Relaxed structures: P63/mmc Sr(0001) on Fd-3m Bi2Ru2O7(111)

3 cells of Sr(0001) on 1 of Bi2Ru2O7(111), with [01-10] along [10-1]; the film is strained by −2.0% and −2.0% in the plane and +0.3% along its normal. The learned potential PET-MAD placed the film on the substrate, for up to three pairs of terminations. DFT then relaxed up to 6 Å on each side of the interface, with the rest of the substrate held and the rest of the film rigid, and the same atoms of each slab alone.

The interface (Bi8O28Ru8Sr12), relaxed in r2SCAN+rVV10:
56
Lattice="7.2593 0 0 -3.6296 6.2867 0 0 0 35.84" pbc="T T F"
O 0.074 2.598 6.549
O -1.335 5.053 6.53
O 1.497 5.06 6.508
Bi 3.403 6.183 6.548
Ru -1.693 3.223 6.914
O 5.162 1.256 6.973
Ru 1.819 3.17 6.975
O 3.666 3.843 6.961
Ru 0.018 6.275 6.974
O 2.302 1.332 7.43
O 3.614 6.281 8.628
O -1.49 3.326 8.821
O 1.535 3.338 8.868
O 0.022 5.948 8.867
Bi 1.84 1.062 9.691
Ru 0.012 4.2 9.8
Bi 5.561 1.068 9.953
Bi 3.681 4.293 9.966
O 3.661 2.12 10.447
O -0.034 2.484 10.836
O -1.491 5.014 10.841
O 1.513 5.06 10.842
O 5.804 0.865 12.264
O 3.631 4.58 12.264
O 1.495 0.846 12.361
Ru 0.027 2.073 12.775
Bi 3.581 2.071 12.781
Ru -1.817 5.26 12.777
Ru 1.847 5.263 12.782
O -1.489 3.304 13.341
O 1.547 3.338 13.336
O 0.005 5.944 13.336
O 2.263 5.434 14.749
O -0.027 1.648 14.758
O -2.165 5.494 14.762
O 3.624 2.101 15.17
Bi -1.56 2.946 15.59
Bi 1.867 3.475 15.622
Bi -0.296 6.178 15.627
Ru 0.008 0.004 15.907
O 1.692 0.465 17.098
O 6.021 1.225 17.088
O 3.194 4.589 17.1
O 0.01 4.203 17.887
Sr 0.649 2.063 18.499
Sr -2.165 4.693 18.5
Sr 1.543 5.821 18.509
Sr 2.432 0.041 22.419
Sr -1.191 2.088 22.427
Sr 2.475 4.212 22.427
Sr 1.128 2.055 25.977
Sr 4.758 4.151 25.977
Sr 1.128 6.246 25.977
Sr 5.971 2.058 29.443
Sr 2.341 4.154 29.443
Sr -1.288 6.249 29.443

The strained slab of P63/mmc Sr(0001) alone (Sr12), relaxed in r2SCAN+rVV10:
12
Lattice="7.2593 0 0 -3.6296 6.2867 0 0 0 24" pbc="T T F"
Sr 4.857 0 6.771
Sr 1.227 2.096 6.771
Sr -2.403 4.191 6.771
Sr -1.197 2.086 10.236
Sr 2.433 4.181 10.236
Sr -1.197 6.277 10.236
Sr 1.221 2.088 13.763
Sr -2.409 4.184 13.763
Sr 1.221 6.28 13.763
Sr -1.196 2.092 17.23
Sr 2.434 4.187 17.23
Sr -1.196 6.283 17.23

The interface (Bi8O28Ru8Sr12), relaxed in r2SCAN+rVV10:
56
Lattice="7.2593 0 0 -3.6296 6.2867 0 0 0 38.4" pbc="T T F"
O 5.033 1.269 7.547
O 2.199 1.258 7.619
O 0.179 4.093 7.681
O 3.65 3.831 7.772
Bi 0.355 2.033 8.407
Ru 3.763 1.996 8.525
Bi 1.903 5.022 8.641
Bi -1.75 4.957 8.651
O -3.47 6.219 9.353
O 2.077 2.939 9.62
O 3.639 0.505 9.722
O 5.077 2.94 9.677
O -1.434 5.004 11.062
O 1.457 5.019 11.094
O -0.003 2.451 11.184
Bi 0.03 0.156 11.516
Ru 3.637 0 11.559
Ru 5.424 3.129 11.596
Ru 1.812 3.15 11.607
O 3.622 3.689 12.026
O 2.121 1.221 12.062
O 5.122 1.224 12.086
O -0.039 5.854 13.498
O -1.49 3.291 13.592
O 1.51 3.339 13.586
O 0.065 0.206 13.906
Bi 2.006 1.042 14.367
Bi 3.558 4.244 14.379
Bi 5.499 1.192 14.618
Ru 0.027 4.199 14.61
O -1.588 5.158 15.424
O 0.012 2.31 15.636
O 1.559 5.157 15.571
O 3.636 2.461 15.755
Ru -1 4.421 17.075
O 5.541 1.003 17.364
Ru 1.225 5.403 17.509
Ru -0.02 2.209 17.553
Bi 3.653 2.647 17.803
O 1.582 3.473 17.791
O 4.344 4.63 17.758
O -0.881 3.377 18.918
O 0.72 1.298 19.166
O 0.768 5.708 19.536
Sr -1.672 5.652 19.694
Sr 5.739 1.198 20.047
Sr 1.244 3.513 20.216
Sr 2.829 1.272 23.902
Sr 2.858 5.448 23.988
Sr -0.834 3.358 24.069
Sr 5.245 1.267 27.537
Sr 1.615 3.363 27.537
Sr -2.015 5.459 27.537
Sr 2.828 1.271 31.004
Sr -0.801 3.366 31.004
Sr 2.828 5.462 31.004
